Relaxed point defects in C4H4O3N2 (P212121)

Each is one defect in a periodic cell, named by the atoms that it adds and removes. Nearby atoms may have rearranged, and its site needn't be the most stable one. Unless it was free, the lattice is the bulk crystal's, which may come from another functional.

One interstitial N atom (C32H32N17O24, charge -2, atomic moments summing to 0.7 μB), loosely relaxed in r2SCAN+rVV10:
105
Lattice="4.7802 -7.0091 0 -4.7802 -7.0091 0 0 0 -14.4794" pbc="T T T"
H -1.408 -2.455 -14.368
O 0.916 -11.272 -14.27
H -1.212 -9.46 -14.291
O 1.118 -4.043 -13.971
C 0.163 -11.593 -13.361
C -1.314 -2.475 -13.284
C -1.194 -9.494 -13.204
C 0.254 -4.451 -13.18
H -0.55 -1.763 -12.964
N -0.825 -10.84 -12.803
H -2.19 -9.292 -12.816
H 2.516 -9.218 -12.817
H -0.488 -8.776 -12.777
O -3.948 -6.89 -12.789
N -0.956 -3.814 -12.85
C 0.123 -12.927 -12.585
C 0.239 -5.639 -12.356
O 1.223 -6.468 -12.179
C -1.69 -4.581 -11.974
C -1.456 -11.559 -11.788
N 3.915 -5.785 -11.652
N -0.94 -5.703 -11.695
N 0.733 -7.693 -11.491
O -2.805 -4.32 -11.506
H -1.298 -6.503 -11.16
H 3.394 -6.642 -11.079
O 2.385 -4.127 -11.131
H 1.322 -10.032 -10.555
O -2.287 -7.709 -10.363
O 2.839 -7.683 -10.373
H 1.272 -2.981 -10.433
C 1.524 -7.897 -10.311
N 0.794 -2.21 -9.951
N 1.072 -9.251 -9.944
C -3.33 -8.013 -9.813
C 0.034 -9.267 -9.094
N 0.89 -7.146 -9.092
H 2.199 -5.544 -9.133
H 0.48 -5.084 -9.108
C -0.283 -2.295 -9.105
H -2.706 -5.663 -8.994
H 0.37 -12.165 -8.879
N -4.052 -7.231 -8.922
O -0.995 -3.259 -8.91
O -0.712 -10.205 -8.812
C 1.22 -5.795 -8.725
C -0.036 -7.873 -8.47
C -3.669 -5.883 -8.537
C -0.324 -0.933 -8.392
O -0.818 -7.527 -7.567
H 1.247 -5.711 -7.637
O 3.731 -7.595 -7.475
H -3.576 -5.84 -7.453
H -1.085 -11.663 -7.091
H -0.955 -4.66 -7.079
O 1.452 -2.861 -7.008
O 1.414 -10.044 -6.79
C -2.499 -9.494 -6.207
C -1.182 -11.609 -6.009
C 2.263 -9.609 -6.049
C -1.043 -4.627 -5.995
H -1.816 -5.325 -5.668
H 2.797 -5.259 -5.666
N -1.476 -10.23 -5.647
O -3.205 -7.202 -5.591
N -1.398 -3.274 -5.589
H -0.245 -11.896 -5.535
C -2.435 -8.135 -5.488
H -0.093 -4.89 -5.534
O 1.508 -7.326 -5.41
C 2.304 -8.238 -5.34
C -0.763 -9.474 -4.737
C -0.675 -2.475 -4.727
N 3.432 -8.297 -4.563
N -1.372 -8.245 -4.634
O 0.389 -2.756 -4.185
O 0.228 -9.815 -4.103
H -0.96 -7.497 -4.055
H 3.84 -7.531 -4.004
H 0.969 -11.057 -3.226
H 0.956 -4.02 -3.198
O -0.281 -13.327 -3.104
O -0.35 -6.295 -3.077
N 1.406 -11.819 -2.689
N 1.334 -4.777 -2.618
C -4.02 -6.013 -2.531
C 0.686 -5.973 -2.483
C -2.286 -4.719 -1.863
C 2.441 -4.695 -1.796
O -1.514 -3.784 -1.773
O -1.544 -10.776 -1.741
H 0.165 -1.386 -1.674
H -2.891 -8.846 -1.578
H 0.108 -8.358 -1.611
N -3.305 -6.789 -1.645
N 1.392 -6.73 -1.574
H 1.837 -8.779 -1.533
C -3.652 -8.142 -1.234
C 1.069 -8.088 -1.175
C -2.24 -6.07 -1.126
C 2.484 -6.024 -1.077
O -1.434 -6.451 -0.306
O 3.316 -6.455 -0.291
H -3.722 -8.166 -0.149
H 1.01 -8.145 -0.088

C in place of one H atom (C33H31N16O24, charge +1), loosely relaxed in r2SCAN+rVV10:
104
Lattice="4.7802 -7.0091 0 -4.7802 -7.0091 0 0 0 -14.4794" pbc="T T T"
H 1.268 -8.096 -14.449
H -1.374 -9.324 -14.287
O 0.958 -11.024 -14.232
H -1.236 -2.252 -14.207
O 1.023 -4.05 -14.125
C 0.178 -11.419 -13.382
C 0.215 -4.433 -13.301
C -1.252 -9.37 -13.205
C -1.161 -2.348 -13.124
H -0.48 -8.667 -12.882
N -0.87 -10.725 -12.836
O -3.835 -6.698 -12.83
N -0.845 -3.727 -12.785
H -0.371 -1.688 -12.755
C 0.165 -12.792 -12.675
H -2.194 -9.134 -12.713
H 2.673 -9.094 -12.654
O 0.932 -6.73 -12.725
C 0.155 -5.807 -12.601
C -1.569 -11.525 -11.937
C -1.595 -4.525 -11.93
N -0.957 -5.74 -11.804
N 3.867 -5.722 -11.831
O -2.647 -4.225 -11.384
H -1.383 -6.509 -11.27
H 3.451 -6.494 -11.295
O 2.188 -4.215 -11.339
H 1.322 -2.991 -10.481
H 1.369 -10.05 -10.443
O 2.559 -7.714 -10.38
O -2.153 -7.748 -10.329
N 0.945 -9.295 -9.884
N 0.896 -2.222 -9.947
C 1.544 -8.057 -9.795
C -3.213 -8.036 -9.791
H 2.029 -5.617 -9.064
C -0.201 -2.285 -9.128
C -0.134 -9.385 -9.049
H -2.58 -5.668 -8.956
H 0.287 -5.247 -9.004
O -0.975 -3.208 -8.978
O -0.894 -10.32 -8.904
N 0.8 -7.275 -8.914
N -3.935 -7.237 -8.912
H 0.496 -12.187 -8.765
C 1.079 -5.886 -8.605
C -3.527 -5.91 -8.477
C -0.23 -0.92 -8.412
C -0.198 -8.017 -8.345
O 3.754 -7.548 -7.574
O -0.975 -7.659 -7.476
H 1.13 -5.778 -7.523
H -3.404 -5.914 -7.393
H -1.512 -11.769 -7.342
H -1.054 -4.668 -7.074
O 1.423 -2.662 -6.98
O 1.324 -10.015 -6.658
C -1.447 -11.828 -6.261
C -2.493 -9.509 -6.159
H -0.48 -12.234 -5.971
C 2.243 -9.588 -5.984
C -1.069 -4.612 -5.986
H 2.533 -5.435 -5.847
N -1.558 -10.467 -5.743
H -1.808 -5.308 -5.586
H -0.089 -4.857 -5.579
N -1.402 -3.25 -5.598
C 2.333 -8.215 -5.298
O 1.509 -7.325 -5.33
C -2.218 -8.289 -5.247
O -2.829 -7.258 -5.159
C -0.82 -9.956 -4.758
C -0.636 -2.453 -4.76
N 3.519 -8.249 -4.613
N -1.128 -8.696 -4.446
O 0.419 -2.776 -4.222
O -0.026 -10.797 -4.146
H 3.92 -7.494 -4.048
H -0.653 -8.057 -3.776
C 1.039 -10.419 -3.365
H 0.885 -4.142 -3.302
O -0.232 -13.161 -3.169
O -0.285 -6.515 -3.051
N 1.39 -11.513 -2.669
N 1.297 -4.858 -2.687
C 0.762 -12.821 -2.567
C 0.724 -6.098 -2.487
O -1.642 -10.723 -1.854
C 2.399 -4.677 -1.895
C -2.227 -4.487 -1.819
H 0.21 -1.176 -1.753
H -2.831 -8.6 -1.745
N -3.284 -6.552 -1.684
O -1.42 -3.609 -1.741
H 1.894 -8.823 -1.481
N 1.481 -6.774 -1.549
H 0.173 -8.371 -1.345
C -3.597 -7.936 -1.334
C 1.19 -8.11 -1.054
C 2.535 -6.001 -1.118
C -2.223 -5.852 -1.136
O -1.42 -6.268 -0.335
O 3.412 -6.323 -0.344
H -3.619 -8.013 -0.248

C in place of one H atom (C33H31N16O24, charge -1), loosely relaxed in r2SCAN+rVV10:
104
Lattice="4.7802 -7.0091 0 -4.7802 -7.0091 0 0 0 -14.4794" pbc="T T T"
H -1.466 -2.39 -14.298
O 0.967 -11.037 -14.167
H -1.335 -9.3 -14.234
O 0.914 -3.974 -14.077
C 0.16 -11.455 -13.363
C 0.099 -4.421 -13.295
C -1.259 -9.392 -13.152
C -1.356 -2.401 -13.213
H -0.574 -1.7 -12.912
N -0.908 -10.766 -12.824
H -0.494 -8.716 -12.763
O -3.859 -6.745 -12.816
N -0.994 -3.746 -12.796
C 0.141 -12.833 -12.674
H -2.219 -9.164 -12.694
H 2.483 -9.138 -12.741
O 0.87 -6.709 -12.749
C 0.076 -5.795 -12.625
C -1.602 -11.576 -11.945
C -1.698 -4.559 -11.93
N -1.033 -5.756 -11.823
N 3.843 -5.764 -11.834
O 2.142 -4.29 -11.351
H -1.412 -6.53 -11.259
H 3.446 -6.537 -11.281
O -2.739 -4.288 -11.339
H 1.463 -10.014 -10.48
O -2.003 -7.797 -10.36
H 1.512 -3.065 -10.445
O 2.768 -7.757 -10.337
N 1.058 -9.243 -9.93
N 1.111 -2.301 -9.877
C -3.023 -8.103 -9.754
C 1.717 -8.049 -9.772
C -0.027 -9.335 -9.099
C 0.024 -2.375 -9.052
O -0.798 -10.266 -9
H 2.299 -5.648 -8.991
N -3.723 -7.316 -8.862
N 1.003 -7.268 -8.885
H -2.423 -5.698 -8.925
H 0.573 -5.218 -8.897
O -0.766 -3.29 -8.94
H 0.637 -12.275 -8.759
C -3.365 -5.967 -8.452
C 1.345 -5.898 -8.529
C -0.076 -7.971 -8.376
C -0.009 -1.007 -8.347
O -0.901 -7.577 -7.583
O 3.957 -7.605 -7.549
H -3.253 -5.958 -7.369
H 1.424 -5.818 -7.448
O 1.56 -10.049 -7.134
H -0.813 -11.716 -7.015
H -1.008 -4.831 -7.033
O 1.76 -3.091 -6.829
C 2.318 -9.63 -6.278
C -1.062 -4.683 -5.957
C -0.853 -11.795 -5.929
C -2.273 -9.775 -5.909
O 1.58 -7.311 -5.824
N -1.419 -3.299 -5.694
C 2.335 -8.238 -5.622
H 3.191 -5.543 -5.65
H 0.128 -12.073 -5.546
H -1.8 -5.364 -5.522
H -0.091 -4.881 -5.508
N -1.232 -10.5 -5.399
O -3.042 -7.518 -5.272
C -2.332 -8.498 -5.075
C -0.762 -2.488 -4.78
N 3.383 -8.282 -4.745
C -0.649 -9.868 -4.263
O 0.775 -9.58 -4.28
N -1.45 -8.701 -4.068
H 3.691 -7.515 -4.139
O 0.225 -2.785 -4.125
H -1.043 -7.921 -3.539
O -0.197 -6.382 -3.213
H 0.862 -3.978 -3.173
C 0.2 -10.296 -3.148
O 4.021 -6.143 -3.136
N 0.866 -11.521 -2.841
C 0.315 -12.8 -2.667
N 1.268 -4.712 -2.574
C 0.715 -5.97 -2.513
C -2.668 -4.473 -2.223
O -1.894 -3.524 -2.205
N -3.621 -6.557 -1.893
H -0.03 -1.254 -1.863
H -3.055 -8.565 -1.82
C 2.289 -4.57 -1.671
H 0.167 -8.366 -1.596
O -1.803 -10.603 -1.455
H 1.887 -8.72 -1.545
C -3.86 -7.923 -1.457
N 1.394 -6.683 -1.529
C -2.514 -5.798 -1.529
C 1.115 -8.055 -1.159
C 2.406 -5.936 -0.999
O -1.635 -6.159 -0.767
H -3.886 -7.945 -0.366
O 3.246 -6.304 -0.192
H 1.066 -8.113 -0.073

C in place of one H atom (C33H31N16O24, charge +2, atomic moments summing to 0.7 μB), loosely relaxed in r2SCAN+rVV10:
104
Lattice="4.7802 -7.0091 0 -4.7802 -7.0091 0 0 0 -14.4794" pbc="T T T"
O 0.886 -4.186 -14.361
H -1.343 -9.458 -14.214
C 1.603 -7.324 -14.202
H -1.203 -2.373 -14.133
O 1.015 -10.971 -13.944
C 0.166 -4.592 -13.476
C 0.197 -11.439 -13.174
C -1.431 -9.536 -13.13
O 0.836 -7.058 -13.085
C -1.103 -2.495 -13.053
H -2.475 -9.441 -12.836
C 0.098 -5.989 -12.835
N -0.786 -3.891 -12.793
N -0.955 -10.846 -12.725
O -3.749 -6.709 -12.681
H -0.308 -1.857 -12.656
H -0.848 -8.767 -12.626
C 0.21 -12.84 -12.512
H 2.744 -9.281 -12.539
N -0.817 -5.989 -11.921
C -1.45 -4.696 -11.898
C 3.117 -4.712 -11.909
N 3.861 -5.856 -11.738
O 1.987 -4.527 -11.471
H -1.24 -6.761 -11.304
H 3.481 -6.636 -11.16
O -2.41 -4.45 -11.218
H 1.523 -3.039 -10.515
H 1.443 -10.125 -10.375
O 2.634 -7.819 -10.446
O -1.985 -7.749 -10.421
N 1.11 -2.256 -10.003
N 0.993 -9.337 -9.908
C -3.035 -8.054 -9.846
C 1.637 -8.123 -9.792
C -0.005 -2.347 -9.2
C -0.106 -9.408 -9.085
O -0.784 -3.272 -9.132
O -0.9 -10.319 -8.994
N -3.763 -7.282 -8.968
H -2.449 -5.668 -8.951
H 0.595 -12.239 -8.929
N 0.95 -7.339 -8.893
H 2.285 -5.741 -8.922
H 0.558 -5.274 -8.89
C -3.429 -5.924 -8.553
C 1.305 -5.976 -8.511
C -0.067 -0.987 -8.477
C -0.127 -8.037 -8.374
O 3.883 -7.609 -7.686
O -0.936 -7.626 -7.571
H -3.411 -5.895 -7.465
H 1.339 -5.923 -7.424
H -1.093 -4.545 -7.187
H -1.023 -11.722 -7.061
O 1.462 -3.019 -7.037
O 1.43 -9.891 -6.939
C -2.541 -9.601 -6.21
C 2.245 -9.498 -6.133
C -1.095 -4.536 -6.098
C -1.078 -11.635 -5.977
O -3.351 -7.317 -5.673
H -1.827 -5.253 -5.718
H -0.101 -4.78 -5.729
N -1.444 -3.191 -5.657
N -1.475 -10.273 -5.638
H 2.965 -5.335 -5.59
H -0.098 -11.832 -5.543
C -2.557 -8.219 -5.525
C 2.273 -8.146 -5.385
O 1.47 -7.238 -5.433
C -0.738 -2.419 -4.762
C -0.815 -9.462 -4.734
N -1.495 -8.27 -4.659
N 3.394 -8.224 -4.604
H -1.108 -7.472 -4.158
O 0.301 -2.711 -4.169
O 0.19 -9.731 -4.077
H 3.779 -7.481 -4.019
H 1.082 -3.893 -3.562
O -0.386 -6.065 -3.355
H 0.733 -10.963 -3.157
N 1.456 -4.695 -2.976
C 0.677 -5.811 -2.859
O -0.484 -13.305 -2.742
N 1.175 -11.691 -2.556
C 0.609 -12.918 -2.338
C 2.435 -4.589 -2.009
O -1.585 -10.701 -1.755
N 1.34 -6.634 -1.849
C -2.449 -4.54 -1.828
O -1.726 -3.569 -1.746
H -2.74 -8.669 -1.571
H 0.29 -1.37 -1.632
N -3.324 -6.665 -1.526
H 1.47 -8.698 -1.401
C 2.233 -5.896 -1.255
C -3.554 -8.059 -1.173
C -2.265 -5.907 -1.133
H -0.103 -7.928 -0.954
C 0.975 -7.796 -1.016
O -1.349 -6.266 -0.404
H -3.597 -8.149 -0.088
O 2.563 -6.307 -0.047

C in place of one O atom (C33H32N16O23, charge +2), loosely relaxed in r2SCAN+rVV10:
104
Lattice="4.7802 -7.0091 0 -4.7802 -7.0091 0 0 0 -14.4794" pbc="T T T"
H -0.996 -2.426 -14.394
H -1.728 -9.294 -14.019
O 1.218 -4.317 -14.03
C -0.597 -11.704 -13.464
C 0.289 -4.635 -13.297
C -1.023 -2.498 -13.305
C -1.396 -9.361 -12.985
H 2.78 -9.216 -12.915
O -4.292 -6.806 -12.902
N -0.775 -3.878 -12.922
H -0.261 -1.852 -12.866
H -0.524 -8.714 -12.822
N -1.012 -10.725 -12.667
O 0.867 -6.933 -12.655
C -0.211 -12.881 -12.58
C 0.109 -5.985 -12.583
H -2.19 -9.06 -12.301
C -1.636 -4.616 -12.092
N -1.059 -5.854 -11.881
O -2.711 -4.225 -11.67
C -1.485 -11.407 -11.471
N -0.838 -12.609 -11.393
H -1.517 -6.556 -11.269
H 3.571 -6.348 -10.761
O 2.374 -3.997 -10.814
H 1.447 -9.94 -10.373
O -2.296 -7.662 -10.286
O 2.662 -7.624 -10.285
H 1.184 -2.897 -10.273
N 1.016 -9.181 -9.84
N 0.75 -2.099 -9.814
C 1.63 -7.953 -9.706
C -3.324 -7.935 -9.674
C -0.064 -9.29 -8.994
C -0.296 -2.165 -8.931
H 0.515 -12.069 -8.758
O -0.797 -10.24 -8.837
N 0.896 -7.183 -8.822
H -2.566 -5.619 -8.822
H 2.182 -5.547 -8.789
H 0.444 -5.135 -8.801
O -1.082 -3.076 -8.786
N -3.975 -7.139 -8.749
C -3.549 -5.795 -8.385
C 1.201 -5.822 -8.411
C -0.148 -7.918 -8.307
C -0.27 -0.806 -8.209
O -0.964 -7.545 -7.488
O 3.727 -7.413 -7.371
H 1.202 -5.788 -7.324
H -3.49 -5.732 -7.301
H -1.174 -11.741 -7.103
H -1.136 -4.625 -7.082
O 1.378 -2.945 -7.014
O 1.384 -9.931 -6.773
C -2.591 -9.568 -6.202
C -1.214 -11.669 -6.02
C 2.238 -9.553 -6.006
C -1.123 -4.616 -5.994
N -1.543 -10.296 -5.665
H -0.24 -11.912 -5.598
O -3.328 -7.279 -5.57
H -1.864 -5.321 -5.608
H 2.807 -5.343 -5.632
H -0.131 -4.875 -5.632
C -2.553 -8.206 -5.48
N -1.445 -3.266 -5.549
C 2.322 -8.202 -5.269
O 1.529 -7.284 -5.284
C -0.866 -9.539 -4.742
C -0.692 -2.506 -4.69
N -1.478 -8.311 -4.629
N 3.464 -8.305 -4.511
H -1.019 -7.527 -4.167
O 0.1 -9.89 -4.062
O 0.372 -2.811 -4.138
H 3.93 -7.53 -4.03
H 1.12 -10.996 -3.354
O -0.173 -6.161 -3.382
H 1.033 -3.832 -3.309
O -0.184 -13.218 -3.096
C 0.859 -5.928 -2.817
N -3.217 -4.73 -2.781
N 1.486 -4.647 -2.755
C -3.864 -5.938 -2.634
H 0.424 -8.503 -2.362
N 1.604 -6.846 -1.995
C -2.088 -4.668 -2.01
H 0.497 -1.434 -2.008
H 2.108 -8.863 -1.915
C 2.435 -4.768 -1.855
O -1.322 -3.738 -1.857
N -3.087 -6.752 -1.818
H -2.563 -8.752 -1.676
C 1.244 -8.228 -1.702
C -3.417 -8.115 -1.434
C 2.526 -6.106 -1.427
C -2 -6.061 -1.341
O -1.451 -11.064 -1.206
H 0.952 -8.29 -0.65
O -1.154 -6.463 -0.567
O 3.487 -6.239 -0.564
H -3.623 -8.155 -0.362
C -0.82 -11.94 -0.322

C in place of one O atom (C33H32N16O23, charge -2), loosely relaxed in r2SCAN+rVV10:
104
Lattice="4.7802 -7.0091 0 -4.7802 -7.0091 0 0 0 -14.4794" pbc="T T T"
H -1.293 -2.412 -14.357
H -1.354 -9.372 -14.298
O 0.988 -11.047 -14.103
O 1.038 -4.12 -14.145
C 0.19 -4.514 -13.373
C 0.159 -11.471 -13.333
C -1.219 -2.438 -13.271
C -1.271 -9.42 -13.215
H -0.493 -8.735 -12.874
N -0.876 -3.794 -12.872
H -0.45 -1.744 -12.923
N -0.929 -10.781 -12.83
H -2.22 -9.153 -12.754
H 2.605 -9.187 -12.824
O -3.891 -6.756 -12.746
O 0.909 -6.794 -12.731
C 0.104 -12.847 -12.642
C 0.124 -5.871 -12.649
C -1.642 -11.576 -11.955
C -1.594 -4.563 -11.978
N -0.961 -5.772 -11.823
N 3.785 -5.773 -11.83
O 2.1 -4.277 -11.371
O -2.625 -4.246 -11.396
H -1.395 -6.524 -11.266
H 3.395 -6.537 -11.254
H 1.495 -9.984 -10.521
O -2.141 -7.717 -10.418
H 1.489 -3.034 -10.406
O 2.828 -7.767 -10.331
N 1.073 -9.214 -9.983
C -3.13 -8.047 -9.771
C 1.761 -8.039 -9.782
N 1.075 -2.283 -9.84
C -0.042 -9.294 -9.191
O -0.841 -10.206 -9.116
H -2.659 -5.591 -9.062
H 0.371 -12.262 -9.01
O -0.802 -3.322 -8.984
C -0.03 -2.388 -9.04
N -3.865 -7.276 -8.9
N 1.048 -7.257 -8.907
H 2.399 -5.675 -8.794
C -3.606 -5.873 -8.606
H 0.689 -5.227 -8.552
C -0.086 -7.932 -8.489
C 1.456 -5.975 -8.344
C -0.123 -1.009 -8.349
O -0.974 -7.48 -7.8
O 3.826 -7.626 -7.566
H -3.544 -5.753 -7.527
H 1.572 -6.12 -7.264
O 1.522 -9.81 -7.133
H -1.075 -4.49 -7.11
O 1.288 -2.987 -6.719
H -1.05 -11.734 -6.506
C 2.107 -9.517 -6.092
C -1.174 -4.5 -6.028
C -2.678 -9.492 -5.943
O -3.27 -7.108 -5.898
C -2.477 -8.016 -5.669
H -1.917 -5.247 -5.731
H -0.207 -4.718 -5.579
N -1.606 -3.193 -5.57
C -1.388 -11.555 -5.479
O 1.339 -7.228 -5.352
N -1.669 -10.139 -5.283
H 2.49 -5.135 -5.3
N -1.231 -7.948 -5.142
H -0.572 -7.164 -5.063
C 1.671 -8.442 -4.991
C -0.694 -9.196 -4.904
H -0.622 -11.88 -4.778
C 0.565 -9.4 -4.476
C -1.045 -2.508 -4.482
H 0.869 -10.379 -4.123
N 2.898 -8.535 -4.111
O 0.059 -2.788 -3.996
H 3.308 -7.696 -3.703
H 0.929 -4.016 -3.169
O -0.131 -13.397 -3.101
O -0.292 -6.348 -3.028
N -3.251 -4.823 -2.665
N 1.397 -4.795 -2.666
C -3.886 -6.01 -2.529
C 0.76 -6.017 -2.526
C 2.509 -4.72 -1.873
H 0.289 -8.446 -1.834
C -2.232 -4.801 -1.782
H 0.29 -1.453 -1.833
O -1.506 -10.797 -1.719
N 1.542 -6.809 -1.669
H 2 -8.859 -1.622
N -3.215 -6.853 -1.579
H -2.797 -8.9 -1.546
O -1.431 -3.896 -1.542
C -3.596 -8.21 -1.263
C 1.204 -8.179 -1.308
C 2.59 -6.091 -1.172
C -2.183 -6.163 -1.049
O 3.397 -6.446 -0.326
H -3.791 -8.298 -0.195
H 1.054 -8.238 -0.231
O -1.392 -6.547 -0.186

C in place of one O atom (C33H32N16O23, charge +1, atomic moments summing to 0.7 μB), loosely relaxed in r2SCAN+rVV10:
104
Lattice="4.7802 -7.0091 0 -4.7802 -7.0091 0 0 0 -14.4794" pbc="T T T"
H -1.078 -2.369 -14.333
H -1.758 -9.331 -14.046
O 1.178 -4.188 -14.001
C -0.46 -11.707 -13.501
C 0.282 -4.533 -13.25
C -1.1 -2.438 -13.244
C -1.353 -9.358 -13.038
H -0.49 -8.689 -12.955
H 2.695 -9.184 -12.857
O -4.224 -6.831 -12.892
N -0.808 -3.806 -12.858
H -0.355 -1.767 -12.814
N -0.952 -10.704 -12.673
C -0.134 -12.874 -12.622
O 0.927 -6.823 -12.622
C 0.152 -5.892 -12.543
H -2.117 -9.035 -12.33
C -1.613 -4.574 -12.013
N -1.003 -5.795 -11.811
C -1.481 -11.396 -11.577
O -2.684 -4.218 -11.552
N -0.831 -12.609 -11.472
H -1.449 -6.522 -11.227
O 2.371 -4.014 -10.885
H 3.587 -6.334 -10.842
H 1.395 -9.964 -10.378
O 2.646 -7.661 -10.292
O -2.243 -7.649 -10.268
H 1.284 -2.901 -10.302
N 0.982 -9.201 -9.833
N 0.819 -2.117 -9.829
C 1.612 -7.978 -9.719
C -3.28 -7.94 -9.685
C -0.099 -9.292 -8.988
C -0.252 -2.203 -8.98
H 2.164 -5.554 -8.87
H 0.463 -12.091 -8.788
O -0.842 -10.23 -8.811
N -3.976 -7.155 -8.78
N 0.879 -7.191 -8.841
H -2.607 -5.598 -8.847
H 0.43 -5.143 -8.843
O -1.032 -3.122 -8.842
C 1.195 -5.824 -8.459
C -3.586 -5.801 -8.413
C -0.167 -7.912 -8.318
C -0.263 -0.84 -8.257
O -0.981 -7.525 -7.502
O 3.717 -7.462 -7.427
H 1.22 -5.77 -7.372
H -3.529 -5.737 -7.328
H -1.2 -11.761 -7.079
H -1.132 -4.65 -7.077
O 1.362 -2.943 -6.986
O 1.361 -9.965 -6.821
C -2.597 -9.573 -6.179
C -1.241 -11.682 -5.996
C 2.204 -9.572 -6.046
C -1.143 -4.62 -5.989
H -0.273 -11.938 -5.568
N -1.554 -10.305 -5.647
O -3.294 -7.27 -5.58
H -1.885 -5.325 -5.606
H 2.77 -5.344 -5.606
H -0.159 -4.867 -5.597
N -1.484 -3.267 -5.572
C -2.531 -8.205 -5.472
O 1.471 -7.296 -5.399
C 2.268 -8.207 -5.334
C -0.85 -9.548 -4.736
C -0.744 -2.484 -4.711
N -1.451 -8.313 -4.629
N 3.395 -8.285 -4.553
O 0.309 -2.785 -4.151
O 0.127 -9.907 -4.081
H -0.988 -7.533 -4.148
H 3.863 -7.506 -4.078
H 1.191 -11.018 -3.342
O -0.249 -6.205 -3.314
O -0.054 -13.281 -3.22
H 0.993 -3.882 -3.202
C 0.812 -5.955 -2.763
N -3.158 -4.752 -2.77
C -3.786 -5.979 -2.668
N 1.416 -4.692 -2.695
H 0.416 -8.524 -2.31
N 1.618 -6.865 -2.034
H 0.533 -1.445 -2.027
C 2.484 -4.827 -1.895
C -2.078 -4.67 -1.933
H 2.083 -8.884 -1.817
N -3.053 -6.771 -1.794
C 1.232 -8.218 -1.659
O -1.342 -3.723 -1.739
H -2.541 -8.777 -1.636
C 2.603 -6.127 -1.507
C -3.399 -8.134 -1.424
C -2.004 -6.06 -1.26
O -1.435 -11.083 -1.181
H 0.919 -8.223 -0.611
O 3.564 -6.279 -0.596
H -3.64 -8.17 -0.36
O -1.204 -6.444 -0.432
C -0.857 -11.967 -0.289

C in place of one N atom (C33H32N15O24, charge +1, atomic moments summing to 1.4 μB), loosely relaxed in r2SCAN+rVV10:
104
Lattice="4.7802 -7.0091 0 -4.7802 -7.0091 0 0 0 -14.4794" pbc="T T T"
H -1.304 -9.352 -14.302
H -1.294 -2.34 -14.312
O 0.989 -11.091 -14.199
O 0.983 -4.089 -14.172
C 0.183 -11.478 -13.378
C 0.168 -4.468 -13.355
C -1.231 -9.418 -13.218
C -1.227 -2.394 -13.226
N -0.879 -10.786 -12.855
H -0.465 -8.73 -12.852
H -0.453 -1.713 -12.864
H -2.191 -9.18 -12.761
H 2.596 -9.147 -12.774
O -3.841 -6.757 -12.786
N -0.893 -3.761 -12.848
C 0.154 -12.852 -12.654
O 0.902 -6.761 -12.75
C 0.123 -5.84 -12.632
C -1.588 -11.575 -11.96
C -1.616 -4.542 -11.956
N -0.972 -5.754 -11.819
N 3.848 -5.771 -11.829
O 2.164 -4.264 -11.374
O -2.652 -4.233 -11.386
H -1.389 -6.515 -11.265
H 3.442 -6.541 -11.273
H 1.414 -3.036 -10.46
H 1.37 -10.044 -10.446
O 2.692 -7.821 -10.428
O -2.12 -7.749 -10.316
N 0.993 -9.261 -9.885
N 0.991 -2.281 -9.9
C -3.162 -8.071 -9.759
C 1.666 -8.057 -9.799
C -0.101 -9.335 -9.065
C -0.116 -2.369 -9.102
O -0.887 -10.246 -8.95
H -2.641 -5.645 -8.971
H 2.194 -5.469 -9.003
O -0.887 -3.301 -8.989
H 0.402 -12.265 -8.875
N -3.9 -7.293 -8.879
C 0.951 -7.177 -8.863
H 0.442 -5.139 -8.935
C 1.252 -5.788 -8.556
C -3.589 -5.919 -8.511
C -0.187 -0.997 -8.391
C -0.152 -7.947 -8.325
O 3.754 -7.624 -7.599
O -0.994 -7.623 -7.508
H 1.265 -5.628 -7.472
H -3.52 -5.851 -7.426
H -1.062 -11.69 -7.034
O 1.377 -9.925 -6.956
H -1.149 -4.695 -7.034
O 1.399 -2.949 -6.911
C -2.574 -9.574 -6.09
C 2.187 -9.542 -6.133
C -1.15 -11.631 -5.951
C -1.22 -4.617 -5.95
N -1.505 -10.267 -5.58
O 1.458 -7.239 -5.579
H -2.001 -5.284 -5.575
H 2.858 -5.311 -5.601
N -1.547 -3.24 -5.603
H -0.197 -11.874 -5.482
O -3.33 -7.285 -5.503
H -0.267 -4.87 -5.487
C -2.547 -8.2 -5.369
C 2.231 -8.162 -5.433
C -0.79 -9.472 -4.693
C -0.826 -2.45 -4.716
N -1.449 -8.268 -4.557
N 3.318 -8.24 -4.607
O 0.254 -9.764 -4.131
H 3.737 -7.476 -4.059
O 0.199 -2.763 -4.129
H -1.035 -7.5 -4.008
H 1.019 -10.997 -3.217
H 0.997 -3.985 -3.217
O -0.252 -13.279 -3.113
O -0.252 -6.273 -3.113
N 1.432 -11.764 -2.667
N 1.421 -4.748 -2.671
C -3.999 -5.965 -2.537
C 0.78 -5.962 -2.537
C 2.516 -4.666 -1.858
C -2.259 -4.68 -1.849
H 0.205 -1.361 -1.751
O -1.484 -10.755 -1.736
H -2.846 -8.802 -1.652
H 0.209 -8.366 -1.728
O -1.476 -3.764 -1.72
H 1.941 -8.794 -1.638
N -3.28 -6.752 -1.647
N 1.503 -6.745 -1.648
C -3.622 -8.123 -1.287
C 1.167 -8.114 -1.275
C -2.219 -6.057 -1.13
C 2.56 -6.039 -1.135
O -1.406 -6.44 -0.313
O 3.374 -6.417 -0.317
H -3.699 -8.193 -0.204
H 1.097 -8.172 -0.19
